Relaxed structures from a DFT study of one Ta atom on free-standing monolayer h-BN with a four-atom hole (one B and its three neighbours)

They can include metastable forms and reference structures, such as a clean host or a free molecule. Learned potentials proposed many of the starting structures, and made any amorphous part.

A slab (B35N33Ta, net moment 1 μB), relaxed in r2SCAN+rVV10:
69
Lattice="14.9964 0 0 -7.4982 12.9873 0 0 0 14" pbc="T T F"
B 7.48 0.009 6.925
N 2.249 1.321 6.945
N 12.711 1.321 6.944
B -1.033 2.153 6.877
B 0.996 2.153 6.881
N -1.226 3.597 6.873
N 1.19 3.597 6.877
B -2.484 4.312 6.914
B 2.447 4.312 6.919
B -0.018 4.364 6.869
N -2.513 5.769 6.9
N -0.018 5.796 6.87
N 2.477 5.769 6.907
B -1.27 6.506 6.877
B 1.234 6.506 6.881
B 3.728 6.507 6.929
B 11.231 6.507 6.922
N -1.27 7.947 6.869
N 1.234 7.947 6.874
N -3.778 7.96 6.899
N 3.741 7.96 6.908
B -5.025 8.714 6.913
B -2.518 8.668 6.875
B -0.018 8.67 6.868
B 2.482 8.668 6.882
B 4.989 8.714 6.92
N -2.507 10.107 6.866
N -0.018 10.115 6.871
N 2.47 10.107 6.873
N -5.015 10.16 6.871
N 4.979 10.16 6.879
N 7.48 10.38 6.945
B -3.747 10.823 6.865
B -1.266 10.836 6.876
B 1.23 10.836 6.88
B 3.711 10.823 6.871
B -6.169 11.049 6.877
B 6.132 11.049 6.881
N -3.808 12.252 6.873
N -1.283 12.281 6.902
N 1.247 12.281 6.904
N 3.771 12.252 6.876
B -5.154 12.807 6.878
B 5.118 12.807 6.879
B -2.56 12.984 6.915
B 2.523 12.984 6.917
N 4.908 1.436 6.969
N 10.052 1.436 6.969
N 7.48 1.454 6.963
B 3.604 2.103 6.987
B 11.355 2.103 6.985
B 6.197 2.162 6.976
B 8.763 2.162 6.976
N 3.678 3.565 6.971
N 6.215 3.611 6.993
N 8.745 3.611 6.991
N 11.281 3.565 6.967
B 4.952 4.319 6.978
B 7.48 4.341 6.994
B 10.008 4.319 6.974
N 4.98 5.784 6.966
N 7.48 5.801 6.992
N 9.98 5.784 6.96
B 6.235 6.541 6.978
B 8.725 6.541 6.975
N 6.251 8.021 6.971
N 8.709 8.021 6.967
B 7.48 8.816 6.986
Ta 14.979 0.011 7.135

A slab (B35N33Ta, net moment 1 μB), relaxed in r2SCAN+rVV10:
69
Lattice="14.9964 0 0 -7.4982 12.9873 0 0 0 14" pbc="T T F"
N 1.236 3.586 6.843
N 5.009 10.122 6.844
N 2.415 1.391 6.934
B 1.139 2.132 6.86
B 3.705 2.133 6.94
N 3.737 3.583 6.897
N 6.255 3.599 6.948
B 0.018 4.35 6.911
B 2.491 4.309 6.861
B 4.996 4.315 6.911
N 0.006 5.785 6.902
N 2.502 5.762 6.859
N 5.007 5.767 6.888
N 7.509 5.771 6.947
B -1.248 6.499 6.942
B 1.257 6.495 6.875
B 3.754 6.49 6.867
B 6.259 6.503 6.91
N -1.257 7.942 6.946
N 1.249 7.936 6.884
N 3.759 7.938 6.858
N 6.263 7.96 6.895
B 2.5 8.65 6.874
B -0.004 8.659 6.923
B 5.011 8.674 6.86
B 7.502 8.714 6.935
N -0.01 10.103 6.944
N 2.49 10.088 6.899
N 7.499 10.203 6.93
B 1.244 10.817 6.938
B 3.738 10.795 6.905
B 6.216 10.934 6.865
N 12.666 1.343 6.997
N 4.976 1.436 6.969
N 7.513 1.438 6.985
N 10.06 1.42 7.005
B 8.785 2.147 6.992
B 11.344 2.107 7.014
B -1.087 2.197 7.035
B 6.247 2.155 6.968
N -1.213 3.62 6.997
N 8.773 3.592 6.985
N 11.298 3.563 7.009
B -2.471 4.323 6.995
B 7.512 4.321 6.961
B 10.03 4.305 6.994
N -2.495 5.772 6.974
N 10.009 5.762 6.987
B -3.747 6.501 6.982
B 8.755 6.5 6.968
N -3.764 7.953 6.982
N 8.741 7.961 6.968
B -5.017 8.692 6.982
B -2.509 8.665 6.972
N -2.514 10.109 6.982
N -5.031 10.151 6.992
B -3.762 10.83 6.993
B -1.261 10.826 6.971
B -6.241 10.964 6.978
N 3.754 12.226 6.984
N -3.808 12.268 6.99
N -1.271 12.269 6.981
N 1.251 12.26 6.969
B 5.05 12.827 7.018
B -5.116 12.911 6.973
B -2.538 12.985 6.982
B -0.006 12.981 6.98
B 2.517 12.965 6.987
Ta 14.689 0.179 7.157

A slab (B35N33Ta, net moment 3 μB), relaxed in r2SCAN+rVV10:
69
Lattice="14.9964 0 0 -7.4982 12.9873 0 0 0 14" pbc="T T F"
Ta -0.001 0 6.869
N 4.925 1.425 7.039
N 7.497 1.442 7.045
N 10.069 1.425 7.037
B 3.621 2.091 7.021
B 11.372 2.092 7.021
B 6.214 2.151 7.034
B 8.78 2.151 7.033
N 3.695 3.554 7.036
N 6.232 3.599 7.021
N 8.761 3.599 7.021
N 11.298 3.554 7.038
B 4.969 4.307 7.033
B 7.497 4.329 7.02
B 10.025 4.307 7.033
N 4.997 5.772 7.044
N 7.497 5.789 7.021
N 9.997 5.772 7.045
B 6.252 6.53 7.032
B 8.742 6.529 7.033
N 6.268 8.009 7.036
N 8.726 8.009 7.038
B 7.497 8.804 7.02
N 2.266 1.309 7.059
N 12.728 1.309 7.06
B -1.016 2.142 7.123
B 1.013 2.142 7.119
N -1.209 3.586 7.124
N 1.207 3.586 7.121
B -2.467 4.301 7.085
B 2.464 4.301 7.082
B -0.001 4.353 7.127
N -2.496 5.757 7.095
N -0.001 5.785 7.122
N 2.494 5.757 7.092
B -3.748 6.495 7.076
B -1.253 6.494 7.115
B 1.251 6.494 7.113
B 3.745 6.495 7.074
N -3.761 7.948 7.096
N -1.253 7.935 7.12
N 1.251 7.935 7.117
N 3.758 7.948 7.092
B -5.008 8.701 7.086
B -2.501 8.656 7.116
B -0.001 8.658 7.122
B 2.499 8.656 7.113
B 5.005 8.702 7.082
N -4.998 10.148 7.125
N -2.49 10.095 7.126
N -0.001 10.103 7.12
N 2.487 10.095 7.122
N 4.996 10.148 7.12
N 7.497 10.369 7.059
B -3.73 10.811 7.131
B -1.249 10.824 7.117
B 1.247 10.824 7.115
B 3.728 10.811 7.127
B -6.151 11.037 7.123
B 6.149 11.037 7.119
N -3.79 12.24 7.126
N 3.788 12.241 7.124
N -1.266 12.269 7.096
N 1.264 12.269 7.095
B -5.137 12.794 7.123
B 5.134 12.795 7.122
B -2.542 12.972 7.086
B -0.001 12.984 7.077
B 2.54 12.972 7.085
